Relaxed structures from a DFT study of Cl substituting for Si at the (011) twin boundary in C54 TiSi2

They can include metastable forms and reference structures, such as a clean host or a free molecule. Learned potentials proposed many of the starting structures, and made any amorphous part.

A slab (1 Cl, 127 Si and 64 Ti atoms), relaxed in r2SCAN with the first 40 atoms held:
192
Lattice="9.5577 5.9227 0 -9.5577 5.9227 0 0 0 36.36" pbc="T T F"
Si 0.636 0.672 14.702
Si -5.349 3.63 14.705
Si -0.57 3.63 14.705
Si 4.209 3.63 14.705
Si -4.143 6.595 14.702
Si 0.636 6.595 14.702
Si 5.415 6.595 14.702
Si -0.57 9.553 14.705
Si -2.964 2.669 15.547
Si 1.815 2.669 15.547
Si -6.527 5.633 15.548
Si -1.748 5.633 15.548
Si 3.031 5.633 15.548
Si 7.81 5.633 15.548
Si -2.964 8.592 15.547
Si 1.815 8.592 15.547
Ti -0.604 1.732 16.701
Ti -4.108 4.691 16.7
Ti 0.671 4.692 16.7
Ti 5.45 4.691 16.7
Ti -5.383 7.656 16.701
Ti -0.604 7.655 16.701
Ti 4.175 7.655 16.701
Ti 0.671 10.614 16.7
Si -2.963 2.673 17.856
Si 1.816 2.673 17.856
Si -6.526 5.635 17.856
Si -1.747 5.635 17.856
Si 3.032 5.635 17.856
Si 7.811 5.635 17.856
Si -2.963 8.596 17.856
Si 1.816 8.596 17.856
Si 0.637 0.671 18.694
Si -5.348 3.632 18.695
Si -0.569 3.632 18.695
Si 4.21 3.632 18.695
Si -4.142 6.594 18.694
Si 0.637 6.594 18.694
Si 5.416 6.594 18.694
Si -0.569 9.555 18.695
Si -0.214 3.078 6.499
Si 4.564 3.078 6.498
Si -0.214 9 6.498
Si 4.565 9 6.499
Si -5.429 5.34 6.906
Si -0.65 5.34 6.906
Si 4.128 5.34 6.906
Si -0.651 11.263 6.906
Ti -2.95 4.286 7.746
Ti 1.828 4.286 7.746
Ti 6.607 4.286 7.746
Ti 1.828 10.209 7.746
Ti -1.768 1.413 7.801
Ti -6.546 7.336 7.801
Ti -1.767 7.335 7.801
Ti 3.011 7.336 7.801
Si -8.89 6.335 8.734
Si -4.111 6.335 8.734
Si 0.668 6.335 8.734
Si 5.447 6.335 8.734
Si -5.333 3.397 8.818
Si -0.554 3.397 8.818
Si 4.225 3.397 8.818
Si -0.554 9.319 8.818
Si -2.967 2.441 9.727
Si 1.812 2.441 9.727
Si -6.502 5.354 9.726
Si -1.723 5.354 9.726
Si 3.056 5.354 9.726
Si 7.835 5.354 9.726
Si -2.967 8.363 9.727
Si 1.812 8.363 9.727
Ti -0.564 1.477 10.703
Ti -4.131 4.471 10.728
Ti 0.648 4.471 10.728
Ti 5.426 4.471 10.728
Ti -5.343 7.4 10.703
Ti -0.564 7.4 10.703
Ti 4.215 7.4 10.703
Ti 0.648 10.393 10.728
Si -1.753 3.527 11.686
Si 3.026 3.527 11.686
Si -7.726 6.507 11.668
Si -2.947 6.507 11.668
Si 1.831 6.507 11.668
Si 6.61 6.507 11.668
Si -1.753 9.45 11.686
Si 3.026 9.45 11.686
Si 0.622 2.517 12.719
Si -5.333 5.48 12.723
Si -0.554 5.48 12.723
Si 4.224 5.481 12.723
Si -4.157 8.44 12.719
Si 0.622 8.44 12.719
Si 5.4 8.44 12.719
Si -0.554 11.403 12.723
Ti -1.749 1.593 13.671
Ti -2.965 4.554 13.672
Ti 1.814 4.554 13.672
Ti 6.593 4.554 13.672
Ti -6.528 7.516 13.671
Ti -1.749 7.515 13.671
Ti 3.03 7.516 13.671
Ti 1.814 10.476 13.672
Ti -1.746 1.596 19.728
Ti -2.966 4.555 19.728
Ti 1.813 4.556 19.727
Ti 6.593 4.556 19.728
Ti -6.524 7.518 19.73
Ti -1.744 7.518 19.728
Ti 3.034 7.516 19.729
Ti 1.812 10.477 19.726
Si 0.622 2.529 20.683
Si -5.336 5.487 20.68
Si -0.554 5.489 20.682
Si 4.224 5.489 20.682
Si 0.621 8.447 20.684
Si -4.153 8.452 20.683
Si 5.401 8.451 20.683
Si -0.556 11.413 20.684
Si -1.754 3.544 21.726
Si 3.021 3.543 21.724
Si -7.739 6.498 21.722
Si -2.957 6.497 21.721
Si 1.824 6.497 21.726
Si 6.602 6.505 21.724
Si -1.753 9.461 21.724
Si 3.021 9.457 21.722
Ti -0.564 1.5 22.681
Ti -4.15 4.456 22.674
Ti 0.627 4.463 22.687
Ti 5.409 4.465 22.682
Ti -5.346 7.419 22.668
Ti -0.563 7.414 22.688
Ti 4.217 7.419 22.682
Ti 0.63 10.378 22.679
Si -2.953 2.422 23.639
Si 1.82 2.425 23.634
Si -6.534 5.375 23.629
Si -1.762 5.379 23.643
Si 3.022 5.382 23.646
Si 7.801 5.383 23.635
Si -2.959 8.347 23.635
Si 1.824 8.334 23.637
Si -4.149 6.375 24.644
Si 0.626 0.445 24.665
Si -5.338 3.418 24.674
Si -0.554 3.438 24.685
Si 4.222 3.413 24.661
Si 0.636 6.371 24.689
Si 5.408 6.386 24.679
Si -0.558 9.349 24.678
Ti -1.746 1.41 25.635
Ti 6.606 4.34 25.627
Ti -6.538 7.322 25.614
Ti -1.742 7.316 25.627
Ti 3.022 7.314 25.643
Ti 1.819 10.263 25.633
Ti 1.845 4.348 25.672
Ti -2.954 4.371 25.675
Si 0.632 2.324 26.609
Si -5.356 5.304 26.574
Si 4.215 5.298 26.636
Si -4.132 8.241 26.595
Si 0.636 8.231 26.615
Si -0.578 11.211 26.642
Si -0.554 5.298 26.687
Si 5.429 8.254 26.665
Si 6.601 6.256 27.513
Si -1.761 3.309 27.631
Si -7.766 6.228 27.565
Si -2.973 6.318 27.601
Si -1.75 9.21 27.617
Si 3.06 9.255 27.646
Si 3.043 3.227 27.686
Si 1.872 6.324 27.716
Ti -0.608 1.306 28.563
Ti 5.442 4.203 28.592
Ti -4.234 4.344 28.575
Ti -5.321 7.149 28.558
Ti 0.641 10.117 28.575
Ti 0.677 4.239 28.651
Ti -0.513 7.177 28.672
Ti 4.275 7.165 28.681
Si 1.832 1.879 29.435
Si 3.09 4.922 29.366
Si -2.837 7.977 29.44
Si -3.038 2.397 29.544
Si 2.006 8.171 29.492
Si -6.778 5.312 29.575
Si 6.868 6.048 29.831
Cl -0.329 5.477 30.421

A slab (128 Si and 64 Ti atoms), relaxed in r2SCAN with the first 40 atoms held:
192
Lattice="9.5577 5.9227 0 -9.5577 5.9227 0 0 0 36.36" pbc="T T F"
Si 0.636 0.672 14.702
Si -5.349 3.63 14.705
Si -0.57 3.63 14.705
Si 4.209 3.63 14.705
Si -4.143 6.595 14.702
Si 0.636 6.595 14.702
Si 5.415 6.595 14.702
Si -0.57 9.553 14.705
Si -2.964 2.669 15.547
Si 1.815 2.669 15.547
Si -6.527 5.633 15.548
Si -1.748 5.633 15.548
Si 3.031 5.633 15.548
Si 7.81 5.633 15.548
Si -2.964 8.592 15.547
Si 1.815 8.592 15.547
Ti -0.604 1.732 16.701
Ti -4.108 4.691 16.7
Ti 0.671 4.692 16.7
Ti 5.45 4.691 16.7
Ti -5.383 7.656 16.701
Ti -0.604 7.655 16.701
Ti 4.175 7.655 16.701
Ti 0.671 10.614 16.7
Si -2.963 2.673 17.856
Si 1.816 2.673 17.856
Si -6.526 5.635 17.856
Si -1.747 5.635 17.856
Si 3.032 5.635 17.856
Si 7.811 5.635 17.856
Si -2.963 8.596 17.856
Si 1.816 8.596 17.856
Si 0.637 0.671 18.694
Si -5.348 3.632 18.695
Si -0.569 3.632 18.695
Si 4.21 3.632 18.695
Si -4.142 6.594 18.694
Si 0.637 6.594 18.694
Si 5.416 6.594 18.694
Si -0.569 9.555 18.695
Si -0.212 3.077 6.499
Si 4.565 3.078 6.499
Si -0.213 9 6.499
Si 4.567 8.999 6.499
Si -5.431 5.338 6.907
Si -0.652 5.339 6.907
Si 4.127 5.339 6.907
Si -0.652 11.262 6.907
Ti -2.95 4.285 7.747
Ti 1.829 4.285 7.747
Ti 6.607 4.285 7.747
Ti 1.828 10.208 7.747
Ti -1.768 1.413 7.801
Ti -6.546 7.336 7.801
Ti -1.768 7.336 7.801
Ti 3.011 7.336 7.801
Si -8.89 6.335 8.734
Si -4.11 6.334 8.734
Si 0.668 6.334 8.734
Si 5.447 6.334 8.734
Si -5.333 3.396 8.818
Si -0.554 3.396 8.818
Si 4.225 3.396 8.818
Si -0.554 9.319 8.818
Si -2.967 2.44 9.727
Si 1.812 2.44 9.727
Si -6.502 5.354 9.726
Si -1.723 5.354 9.726
Si 3.056 5.354 9.726
Si 7.834 5.354 9.725
Si -2.967 8.363 9.727
Si 1.812 8.363 9.727
Ti -0.564 1.477 10.704
Ti -4.131 4.471 10.729
Ti 0.647 4.471 10.729
Ti 5.426 4.471 10.729
Ti -5.343 7.4 10.704
Ti -0.564 7.4 10.704
Ti 4.215 7.4 10.704
Ti 0.647 10.393 10.728
Si -1.753 3.527 11.686
Si 3.026 3.527 11.686
Si -7.726 6.507 11.668
Si -2.947 6.507 11.669
Si 1.831 6.507 11.669
Si 6.61 6.507 11.669
Si -1.753 9.45 11.686
Si 3.026 9.45 11.686
Si 0.622 2.517 12.719
Si -5.333 5.48 12.723
Si -0.554 5.48 12.723
Si 4.224 5.481 12.723
Si -4.157 8.44 12.719
Si 0.621 8.44 12.719
Si 5.4 8.44 12.719
Si -0.554 11.403 12.723
Ti -1.749 1.593 13.67
Ti -2.965 4.554 13.672
Ti 1.814 4.553 13.672
Ti 6.593 4.554 13.672
Ti -6.528 7.516 13.671
Ti -1.749 7.516 13.671
Ti 3.03 7.516 13.671
Ti 1.814 10.476 13.672
Ti -1.746 1.597 19.731
Ti -2.966 4.556 19.729
Ti 1.813 4.557 19.727
Ti 6.592 4.555 19.728
Ti -6.524 7.517 19.729
Ti -1.744 7.517 19.729
Ti 3.033 7.518 19.727
Ti 1.812 10.477 19.726
Si 0.624 2.531 20.683
Si -5.337 5.486 20.679
Si -0.553 5.487 20.682
Si 4.223 5.49 20.682
Si -4.154 8.449 20.682
Si 0.623 8.446 20.682
Si 5.399 8.45 20.681
Si -0.556 11.41 20.681
Si -1.759 3.547 21.729
Si 3.024 3.541 21.72
Si -7.742 6.495 21.72
Si -2.956 6.493 21.721
Si 1.825 6.504 21.726
Si 6.601 6.507 21.726
Si -1.753 9.459 21.725
Si 3.021 9.459 21.725
Ti -0.569 1.498 22.67
Ti -4.154 4.457 22.676
Ti 0.623 4.472 22.694
Ti 5.413 4.463 22.675
Ti -5.346 7.415 22.672
Ti -0.562 7.417 22.685
Ti 4.219 7.42 22.686
Ti 0.63 10.37 22.678
Si -2.959 2.424 23.642
Si 1.81 2.425 23.621
Si -6.533 5.368 23.627
Si 3.031 5.384 23.637
Si 7.803 5.377 23.63
Si -2.953 8.339 23.638
Si 1.828 8.334 23.646
Si -1.773 5.389 23.655
Si 0.62 0.445 24.647
Si -5.334 3.425 24.688
Si -0.582 3.431 24.663
Si 4.238 3.413 24.656
Si -4.141 6.377 24.656
Si 0.613 6.395 24.702
Si 5.421 6.382 24.67
Si -0.555 9.349 24.686
Ti -1.765 1.42 25.644
Ti 6.617 4.332 25.639
Ti 1.816 4.366 25.631
Ti -6.523 7.326 25.584
Ti -1.748 7.315 25.648
Ti 3.041 7.315 25.65
Ti 1.826 10.287 25.648
Ti -2.955 4.367 25.709
Si 0.614 2.307 26.545
Si -5.344 5.328 26.621
Si 4.24 5.282 26.611
Si -4.109 8.202 26.589
Si 0.641 8.271 26.648
Si -0.591 11.217 26.604
Si 5.415 8.25 26.71
Si -0.605 5.309 26.753
Si 3.09 3.315 27.493
Si 6.568 6.246 27.543
Si -7.735 6.317 27.477
Si 1.782 6.254 27.512
Si -1.703 9.211 27.636
Si 3.07 9.241 27.631
Si -1.734 3.328 27.697
Si -2.961 6.333 27.69
Ti -0.639 1.252 28.521
Ti 0.79 4.085 28.524
Ti 5.483 4.142 28.545
Ti -4.211 4.329 28.617
Ti -5.375 7.295 28.622
Ti 0.663 10.296 28.588
Ti 4.129 7.092 28.692
Ti -0.465 7.208 28.691
Si -3.105 2.235 29.462
Si -2.751 8.004 29.516
Si 3.248 4.508 29.603
Si -6.527 4.978 29.595
Si 2.035 8.494 29.658
Si 7.009 5.898 29.825
Si -7.937 6.839 29.757
Si 1.676 6.169 29.905

A slab (1 Cl, 127 Si and 64 Ti atoms), relaxed in r2SCAN with the first 40 atoms held:
192
Lattice="9.5577 5.9227 0 -9.5577 5.9227 0 0 0 36.36" pbc="T T F"
Si 0.636 0.672 14.702
Si -5.349 3.63 14.705
Si -0.57 3.63 14.705
Si 4.209 3.63 14.705
Si -4.143 6.595 14.702
Si 0.636 6.595 14.702
Si 5.415 6.595 14.702
Si -0.57 9.553 14.705
Si -2.964 2.669 15.547
Si 1.815 2.669 15.547
Si -6.527 5.633 15.548
Si -1.748 5.633 15.548
Si 3.031 5.633 15.548
Si 7.81 5.633 15.548
Si -2.964 8.592 15.547
Si 1.815 8.592 15.547
Ti -0.604 1.732 16.701
Ti -4.108 4.691 16.7
Ti 0.671 4.692 16.7
Ti 5.45 4.691 16.7
Ti -5.383 7.656 16.701
Ti -0.604 7.655 16.701
Ti 4.175 7.655 16.701
Ti 0.671 10.614 16.7
Si -2.963 2.673 17.856
Si 1.816 2.673 17.856
Si -6.526 5.635 17.856
Si -1.747 5.635 17.856
Si 3.032 5.635 17.856
Si 7.811 5.635 17.856
Si -2.963 8.596 17.856
Si 1.816 8.596 17.856
Si 0.637 0.671 18.694
Si -5.348 3.632 18.695
Si -0.569 3.632 18.695
Si 4.21 3.632 18.695
Si -4.142 6.594 18.694
Si 0.637 6.594 18.694
Si 5.416 6.594 18.694
Si -0.569 9.555 18.695
Si -0.213 3.078 6.499
Si 4.565 3.078 6.499
Si -0.213 9 6.499
Si 4.566 9 6.499
Si -5.43 5.339 6.907
Si -0.651 5.34 6.906
Si 4.128 5.34 6.906
Si -0.651 11.262 6.907
Ti -2.951 4.286 7.747
Ti 1.828 4.286 7.747
Ti 6.607 4.286 7.747
Ti 1.828 10.209 7.747
Ti -1.768 1.413 7.801
Ti -6.546 7.336 7.802
Ti -1.767 7.336 7.802
Ti 3.011 7.336 7.801
Si -8.89 6.335 8.734
Si -4.111 6.335 8.734
Si 0.668 6.335 8.734
Si 5.447 6.335 8.734
Si -5.333 3.397 8.818
Si -0.554 3.397 8.818
Si 4.225 3.397 8.818
Si -0.554 9.319 8.818
Si -2.967 2.441 9.727
Si 1.812 2.441 9.727
Si -6.502 5.354 9.726
Si -1.723 5.354 9.726
Si 3.056 5.354 9.726
Si 7.835 5.354 9.726
Si -2.967 8.364 9.727
Si 1.812 8.364 9.727
Ti -0.564 1.477 10.704
Ti -4.131 4.471 10.728
Ti 0.648 4.471 10.728
Ti 5.426 4.471 10.728
Ti -5.343 7.4 10.704
Ti -0.564 7.4 10.704
Ti 4.215 7.4 10.704
Ti 0.648 10.394 10.728
Si -1.753 3.527 11.686
Si 3.026 3.527 11.686
Si -7.726 6.507 11.669
Si -2.947 6.507 11.669
Si 1.831 6.507 11.669
Si 6.61 6.507 11.669
Si -1.753 9.45 11.686
Si 3.026 9.45 11.686
Si 0.622 2.518 12.719
Si -5.333 5.48 12.723
Si -0.554 5.48 12.723
Si 4.225 5.481 12.723
Si -4.157 8.44 12.719
Si 0.621 8.44 12.719
Si 5.4 8.441 12.719
Si -0.554 11.403 12.723
Ti -1.749 1.593 13.671
Ti -2.965 4.553 13.672
Ti 1.814 4.554 13.672
Ti 6.593 4.554 13.672
Ti -6.528 7.516 13.67
Ti -1.749 7.516 13.671
Ti 3.03 7.516 13.671
Ti 1.814 10.476 13.672
Ti -1.745 1.596 19.729
Ti -2.966 4.556 19.727
Ti 1.813 4.556 19.727
Ti 6.591 4.555 19.724
Ti -6.523 7.518 19.73
Ti -1.744 7.517 19.729
Ti 3.034 7.518 19.729
Ti 1.812 10.478 19.727
Si 0.624 2.53 20.683
Si -5.334 5.486 20.679
Si -0.555 5.488 20.682
Si 4.224 5.488 20.681
Si 0.623 8.448 20.682
Si -4.154 8.452 20.682
Si 5.401 8.452 20.683
Si -0.557 11.412 20.681
Si -1.758 3.542 21.726
Si 3.024 3.542 21.725
Si -7.737 6.497 21.722
Si -2.959 6.493 21.719
Si 1.824 6.497 21.723
Si 6.598 6.5 21.721
Si -1.757 9.462 21.721
Si 3.023 9.464 21.727
Ti -0.565 1.5 22.676
Ti -4.156 4.459 22.681
Ti 0.625 4.462 22.684
Ti 5.403 4.463 22.682
Ti -5.344 7.416 22.672
Ti -0.563 7.419 22.68
Ti 4.217 7.42 22.681
Ti 0.628 10.383 22.677
Si -2.956 2.423 23.633
Si 1.824 2.422 23.634
Si -6.538 5.38 23.639
Si -1.764 5.384 23.642
Si 3.023 5.378 23.64
Si 7.799 5.381 23.628
Si -2.961 8.345 23.627
Si 1.825 8.342 23.638
Si 0.63 0.462 24.667
Si -5.329 3.439 24.691
Si -0.558 3.428 24.679
Si 4.224 3.424 24.686
Si -4.149 6.384 24.662
Si 0.634 6.378 24.674
Si 5.413 6.379 24.674
Si -0.555 9.358 24.675
Ti -1.747 1.407 25.62
Ti 6.599 4.33 25.631
Ti -6.532 7.325 25.634
Ti -1.749 7.329 25.611
Ti 3.051 7.329 25.628
Ti 1.833 4.342 25.66
Ti -2.95 4.365 25.674
Ti 1.831 10.274 25.663
Si 0.643 2.296 26.611
Si -4.134 8.189 26.607
Si 0.671 8.22 26.6
Si 5.458 8.22 26.641
Si -0.596 11.23 26.629
Si -5.337 5.323 26.658
Si -0.596 5.343 26.677
Si 4.222 5.287 26.654
Si 6.612 6.236 27.531
Si 1.862 6.274 27.531
Si -1.704 3.305 27.629
Si 3.057 3.253 27.624
Si -7.725 6.267 27.556
Si -1.725 9.197 27.576
Si 3.101 9.214 27.614
Si -2.885 6.35 27.66
Ti 5.46 4.154 28.543
Ti 0.665 4.271 28.517
Ti 0.626 10.166 28.514
Ti -0.563 1.277 28.617
Ti -4.118 4.324 28.582
Ti -0.462 7.207 28.644
Ti 4.239 7.156 28.623
Ti -5.328 7.149 28.66
Si -3.043 2.285 29.465
Si -2.717 8.125 29.485
Si 1.813 8.25 29.464
Si 1.764 2.368 29.563
Si 2.078 5.999 29.87
Si 6.838 5.963 29.858
Si -7.917 6.071 29.892
Cl -4.801 5.546 30.496

A slab (128 Si and 64 Ti atoms), relaxed in r2SCAN with the first 40 atoms held:
192
Lattice="9.5577 5.9227 0 -9.5577 5.9227 0 0 0 36.36" pbc="T T F"
Si 0.636 0.672 14.702
Si -5.349 3.63 14.705
Si -0.57 3.63 14.705
Si 4.209 3.63 14.705
Si -4.143 6.595 14.702
Si 0.636 6.595 14.702
Si 5.415 6.595 14.702
Si -0.57 9.553 14.705
Si -2.964 2.669 15.547
Si 1.815 2.669 15.547
Si -6.527 5.633 15.548
Si -1.748 5.633 15.548
Si 3.031 5.633 15.548
Si 7.81 5.633 15.548
Si -2.964 8.592 15.547
Si 1.815 8.592 15.547
Ti -0.604 1.732 16.701
Ti -4.108 4.691 16.7
Ti 0.671 4.692 16.7
Ti 5.45 4.691 16.7
Ti -5.383 7.656 16.701
Ti -0.604 7.655 16.701
Ti 4.175 7.655 16.701
Ti 0.671 10.614 16.7
Si -2.963 2.673 17.856
Si 1.816 2.673 17.856
Si -6.526 5.635 17.856
Si -1.747 5.635 17.856
Si 3.032 5.635 17.856
Si 7.811 5.635 17.856
Si -2.963 8.596 17.856
Si 1.816 8.596 17.856
Si 0.637 0.671 18.694
Si -5.348 3.632 18.695
Si -0.569 3.632 18.695
Si 4.21 3.632 18.695
Si -4.142 6.594 18.694
Si 0.637 6.594 18.694
Si 5.416 6.594 18.694
Si -0.569 9.555 18.695
Si -0.213 3.078 6.499
Si 4.565 3.078 6.498
Si -0.213 9 6.499
Si 4.566 9 6.499
Si -5.43 5.339 6.906
Si -0.651 5.34 6.906
Si 4.128 5.34 6.906
Si -0.651 11.263 6.906
Ti -2.95 4.286 7.747
Ti 1.828 4.286 7.747
Ti 6.607 4.286 7.747
Ti 1.828 10.209 7.747
Ti -1.768 1.413 7.801
Ti -6.546 7.336 7.801
Ti -1.767 7.336 7.801
Ti 3.011 7.336 7.801
Si -8.889 6.335 8.734
Si -4.111 6.335 8.734
Si 0.668 6.335 8.734
Si 5.447 6.335 8.734
Si -5.333 3.397 8.818
Si -0.554 3.397 8.818
Si 4.225 3.397 8.818
Si -0.554 9.319 8.818
Si -2.967 2.441 9.727
Si 1.812 2.441 9.727
Si -6.502 5.354 9.726
Si -1.723 5.354 9.726
Si 3.056 5.354 9.726
Si 7.835 5.354 9.726
Si -2.967 8.363 9.727
Si 1.812 8.363 9.727
Ti -0.564 1.477 10.703
Ti -4.131 4.471 10.728
Ti 0.648 4.471 10.728
Ti 5.427 4.471 10.728
Ti -5.343 7.4 10.703
Ti -0.564 7.4 10.703
Ti 4.215 7.4 10.703
Ti 0.648 10.394 10.728
Si -1.753 3.527 11.686
Si 3.026 3.527 11.686
Si -7.726 6.507 11.668
Si -2.947 6.507 11.668
Si 1.831 6.507 11.668
Si 6.61 6.507 11.668
Si -1.753 9.45 11.686
Si 3.026 9.45 11.686
Si 0.622 2.517 12.719
Si -5.333 5.48 12.723
Si -0.554 5.48 12.723
Si 4.225 5.481 12.723
Si -4.157 8.44 12.719
Si 0.621 8.44 12.719
Si 5.401 8.44 12.719
Si -0.554 11.403 12.723
Ti -1.749 1.593 13.671
Ti -2.965 4.554 13.672
Ti 1.814 4.554 13.672
Ti 6.593 4.554 13.672
Ti -6.528 7.516 13.67
Ti -1.749 7.516 13.671
Ti 3.03 7.516 13.671
Ti 1.814 10.476 13.672
Ti -1.745 1.596 19.73
Ti -2.966 4.556 19.73
Ti 1.813 4.556 19.727
Ti 6.592 4.555 19.725
Ti -6.524 7.517 19.728
Ti -1.744 7.517 19.729
Ti 3.035 7.517 19.727
Ti 1.812 10.478 19.727
Si 0.623 2.529 20.683
Si -5.336 5.486 20.679
Si -0.554 5.486 20.681
Si 4.224 5.488 20.681
Si 0.623 8.448 20.681
Si 5.401 8.449 20.682
Si -4.154 8.45 20.683
Si -0.556 11.412 20.682
Si -1.756 3.543 21.729
Si 3.023 3.54 21.723
Si -7.737 6.497 21.723
Si -2.956 6.495 21.722
Si 1.824 6.498 21.723
Si 6.6 6.5 21.726
Si -1.757 9.462 21.724
Si 3.024 9.459 21.722
Ti -0.566 1.497 22.677
Ti -4.152 4.457 22.673
Ti 0.624 4.464 22.686
Ti 5.407 4.461 22.682
Ti -5.342 7.415 22.673
Ti -0.563 7.419 22.68
Ti 4.219 7.418 22.683
Ti 0.63 10.38 22.68
Si -2.956 2.419 23.638
Si 1.816 2.422 23.63
Si -6.532 5.377 23.634
Si -1.767 5.387 23.65
Si 3.024 5.375 23.629
Si 7.799 5.376 23.635
Si -2.956 8.344 23.635
Si 1.827 8.34 23.637
Si 0.621 0.46 24.673
Si -5.327 3.426 24.68
Si -0.57 3.43 24.672
Si 4.229 3.428 24.681
Si -4.142 6.379 24.659
Si 0.622 6.388 24.679
Si 5.417 6.368 24.676
Si -0.552 9.353 24.68
Ti -1.749 1.407 25.632
Ti 6.607 4.321 25.649
Ti 1.823 4.359 25.642
Ti -6.523 7.326 25.611
Ti -1.753 7.336 25.639
Ti 3.052 7.309 25.619
Ti 1.829 10.278 25.646
Ti -2.949 4.366 25.688
Si 0.626 2.322 26.599
Si -5.327 5.307 26.611
Si -4.139 8.203 26.623
Si 0.666 8.231 26.614
Si 5.447 8.224 26.646
Si -0.603 11.222 26.637
Si 4.226 5.27 26.66
Si -0.599 5.359 26.7
Si 1.859 6.249 27.52
Si 6.591 6.226 27.547
Si -7.768 6.283 27.464
Si 3.033 3.246 27.56
Si -1.742 9.212 27.646
Si 3.079 9.23 27.607
Si -1.707 3.305 27.65
Si -2.946 6.327 27.684
Ti 0.674 4.236 28.516
Ti 0.675 10.193 28.539
Ti -0.546 1.278 28.612
Ti 5.423 4.14 28.586
Ti -4.14 4.256 28.571
Ti -5.388 7.178 28.632
Ti 4.215 7.172 28.631
Ti -0.444 7.243 28.672
Si -2.997 2.221 29.459
Si -2.76 8.02 29.517
Si 1.923 8.284 29.55
Si 2.21 2.698 29.752
Si -6.403 4.484 29.767
Si 7.001 5.869 29.831
Si 2.154 5.951 29.847
Si -7.845 6.327 29.823
